Relaxed surfaces of FeCoNi2 (P4/mmm)

Miller indices refer to the conventional cell with roughly a = 3.5 Å, c = 3.5 Å. A slab's termination, or an adsorbate's site, needn't be the most stable one. Unless it was free, the lattice is the bulk crystal's, which may come from another functional.

A (111) slab (6 Co, 6 Fe and 12 Ni atoms, net moment 36.7 μB), relaxed in r2SCAN:
24
Lattice="4.9246 0 0 2.4623 4.3487 0 0 0 24.2878" pbc="T T F"
Ni 1.232 0.806 7.096
Ni 3.692 0.806 7.096
Co 2.462 3.003 7.127
Fe 4.925 2.978 7.126
Fe 2.462 1.553 9.088
Co 4.925 1.559 9.079
Ni 3.695 3.73 9.099
Ni 6.155 3.73 9.099
Co 2.462 0.163 11.135
Fe 4.925 0.159 11.139
Ni 3.695 2.332 11.123
Ni 6.154 2.332 11.123
Fe 4.925 3.127 13.149
Ni 1.23 0.954 13.165
Ni 3.695 0.954 13.165
Co 2.462 3.124 13.153
Fe 2.462 1.734 15.2
Co 4.925 1.728 15.209
Ni 3.692 3.905 15.189
Ni 6.157 3.905 15.189
Co 2.462 0.283 17.161
Fe 4.925 0.308 17.162
Ni 3.692 2.48 17.192
Ni 6.157 2.48 17.192

A (001) slab (3 Co, 3 Fe and 6 Ni atoms, net moment 18.6 μB), relaxed in r2SCAN with the first 4 atoms held:
12
Lattice="3.4822 0 0 0 3.4822 0 0 0 23.101" pbc="T T F"
Fe 0 0 10.654
Co 1.741 1.741 10.654
Ni 1.741 0 12.447
Ni 0 1.741 12.447
Fe 0 0 7.062
Co 1.741 1.741 7.138
Ni 1.741 0 8.848
Ni 0 1.741 8.848
Fe 0 0 14.239
Co 1.741 1.741 14.26
Ni 1.741 0 15.957
Ni 0 1.741 15.957

A (221) slab (9 Co, 9 Fe and 18 Ni atoms, net moment 55.8 μB), relaxed in r2SCAN with the first 16 atoms held:
36
Lattice="4.9246 0 0 2.4623 7.5799 0 0 0 24.0373" pbc="T T F"
Fe 2.462 5.98 9.981
Co 4.925 5.98 9.981
Ni 3.693 3.885 10.563
Ni 6.156 3.885 10.563
Co 2.462 1.79 11.145
Fe 4.925 1.79 11.145
Ni 3.693 7.275 11.728
Ni 6.156 7.275 11.728
Co 2.462 5.18 12.31
Fe 4.925 5.18 12.31
Ni 1.231 3.085 12.892
Ni 3.693 3.085 12.892
Fe 2.462 0.99 13.474
Co 4.925 0.99 13.474
Ni 3.693 6.475 14.056
Ni 6.156 6.475 14.056
Ni 1.229 1.298 7.164
Ni 3.696 1.298 7.164
Co 2.462 6.832 7.733
Fe 4.925 6.803 7.73
Ni 3.696 4.709 8.247
Ni 6.154 4.709 8.247
Fe 2.462 2.635 8.802
Co 4.925 2.65 8.758
Ni 1.231 0.528 9.413
Ni 3.693 0.528 9.413
Fe 2.462 4.38 14.643
Co 4.925 4.375 14.655
Ni 1.231 2.244 15.262
Ni 3.693 2.244 15.262
Co 2.462 0.169 15.759
Fe 4.925 0.177 15.77
Ni 3.702 5.68 16.352
Ni 6.147 5.68 16.352
Co 2.462 3.624 16.841
Fe 4.925 3.594 16.861

A (100) slab (3 Co, 3 Fe and 6 Ni atoms, net moment 18.9 μB), relaxed in r2SCAN with the first 4 atoms held:
12
Lattice="3.4822 0 0 0 3.5844 0 0 0 22.8456" pbc="T T F"
Fe 0 0 10.552
Ni 1.741 1.792 10.552
Co 1.741 0 12.293
Ni 0 1.792 12.293
Fe 0 0 7.12
Ni 1.741 1.792 7.123
Co 1.741 0 8.784
Ni 0 1.792 8.809
Fe 0 0 14.026
Ni 1.741 1.792 14.067
Co 1.741 0 15.782
Ni 0 1.792 15.751
